Relaxed crystal structures

PbNiO2 (Imma), relaxed in r2SCAN:
{"group": "Imma", "cell": {"a": 8.916, "b": 5.234, "c": 4.554}, "sites": [["Pb", "4e", 0, 0.25, 0.7799], ["Ni", "4c", 0.25, 0.25, 0.25], ["O", "8f", 0.3358, 0, 0]]}

Pb8Fe2O11 (P4/nnc), relaxed in r2SCAN:
{"group": "P4/nnc", "origin": 1, "cell": {"a": 8.809, "c": 10.87}, "sites": [["Pb", "16k", 0.3943, 0.2016, 0.1432], ["Fe", "4e", 0, 0, 0.1691], ["O", "2a", 0, 0, 0], ["O", "4d", 0.5, 0, 0.25], ["O", "16k", 0.1903, 0.0961, 0.2407]]}

Pb15TcO16 (I4mm), relaxed in r2SCAN:
{"group": "I4mm", "cell": {"a": 11.288, "c": 10.619}, "sites": [["Tc", "2a", 0, 0, 1.0262], ["Pb", "2a", 0, 0, 0.6186], ["Pb", "4b", 0, 0.5, 0.1141], ["Pb", "8c", 0.2476, 0.2476, 0.1148], ["Pb", "8d", 0.2581, 0, 0.886], ["Pb", "8d", 0.2459, 0, 0.3913], ["O", "8c", 0.1249, 0.1249, 0.9974], ["O", "8c", 0.3745, 0.3745, 0.0059], ["O", "16e", 0.3748, 0.125, 1.0024]]}

Pb15MoO16 (I4mm), relaxed in r2SCAN:
{"group": "I4mm", "cell": {"a": 11.311, "c": 10.465}, "sites": [["Mo", "2a", 0, 0, 1.0519], ["Pb", "2a", 0, 0, 0.6187], ["Pb", "4b", 0, 0.5, 0.1143], ["Pb", "8c", 0.248, 0.248, 0.1146], ["Pb", "8d", 0.2572, 0, 0.8853], ["Pb", "8d", 0.2461, 0, 0.3889], ["O", "8c", 0.125, 0.125, 0.9977], ["O", "8c", 0.3751, 0.3751, 0.0054], ["O", "16e", 0.3753, 0.1251, 1.001]]}

Pb8Tc2O11 (P4/nnc), relaxed in r2SCAN:
{"group": "P4/nnc", "origin": 1, "cell": {"a": 8.987, "c": 10.65}, "sites": [["Pb", "16k", 0.3953, 0.1996, 0.1399], ["Tc", "4e", 0, 0, 0.1901], ["O", "2a", 0, 0, 0], ["O", "4d", 0.5, 0, 0.25], ["O", "16k", 0.195, 0.101, 0.2387]]}

PbTcO3 (I4/mcm), relaxed in r2SCAN:
{"group": "I4/mcm", "cell": {"a": 5.609, "c": 8.022}, "sites": [["Pb", "4b", 0, 0.5, 0.25], ["Tc", "4c", 0, 0, 0], ["O", "4a", 0, 0, 0.25], ["O", "8h", 0.2119, 0.7119, 0]]}

PbTcO3 (C2/c), relaxed in r2SCAN:
{"group": "C2/c", "cell": {"a": 5.685, "b": 9.853, "c": 13.933, "beta": 93.42}, "sites": [["Pb", "4e", 0, -0.0089, 0.25], ["Pb", "8f", -0.0062, 0.6671, 0.1], ["Tc", "4a", 0, 0, 0], ["Tc", "8f", 0.9847, 0.6652, 0.8426], ["O", "4e", 0, 0.4969, 0.25], ["O", "8f", 0.2494, 0.2698, 0.2652], ["O", "8f", 0.7901, 0.4133, 0.0597], ["O", "8f", 0.9513, 0.1577, 0.4098], ["O", "8f", 0.3029, 0.4042, 0.0943]]}

PbTcO3 (C2221), relaxed in r2SCAN:
{"group": "C222_1", "cell": {"a": 5.692, "b": 9.889, "c": 9.441}, "sites": [["Pb", "4a", 0.0218, 0, 0], ["Pb", "4b", 0, 0.3505, 0.25], ["Tc", "8c", 0.9579, 0.3307, 0.6174], ["O", "4a", 0.5901, 0, 0], ["O", "8c", 0.1647, 0.2463, 0.4719], ["O", "4b", 0, 0.8275, 0.25], ["O", "8c", 0.2299, 0.4115, 0.7203]]}

PbTcO3 (Cmc21), relaxed in r2SCAN:
{"group": "Cmc2_1", "cell": {"a": 5.724, "b": 10.005, "c": 9.619}, "sites": [["Pb", "4a", 0, 0.008, 0], ["Pb", "4a", 0, 0.3063, 0.3036], ["Tc", "4a", 0, 0.3337, 0.6944], ["Tc", "4a", 0, 0.338, 0.9727], ["O", "4a", 0, 0.1817, 0.8411], ["O", "4a", 0, 0.4948, 0.5822], ["O", "8b", 0.2423, 0.4039, 0.8364], ["O", "8b", 0.2443, 0.2542, 0.0927]]}

PbTcO3 (P31c), relaxed in r2SCAN:
{"group": "P31c", "cell": {"a": 5.736, "c": 9.576}, "sites": [["Pb", "2a", 0, 0, 0], ["Pb", "2b", "1/3", "2/3", 0.2003], ["Tc", "2b", "1/3", "2/3", 0.5324], ["Tc", "2b", "1/3", "2/3", 0.8093], ["O", "6c", 0.0033, 0.46, 0.4155], ["O", "6c", 0.132, 0.772, 0.6669]]}
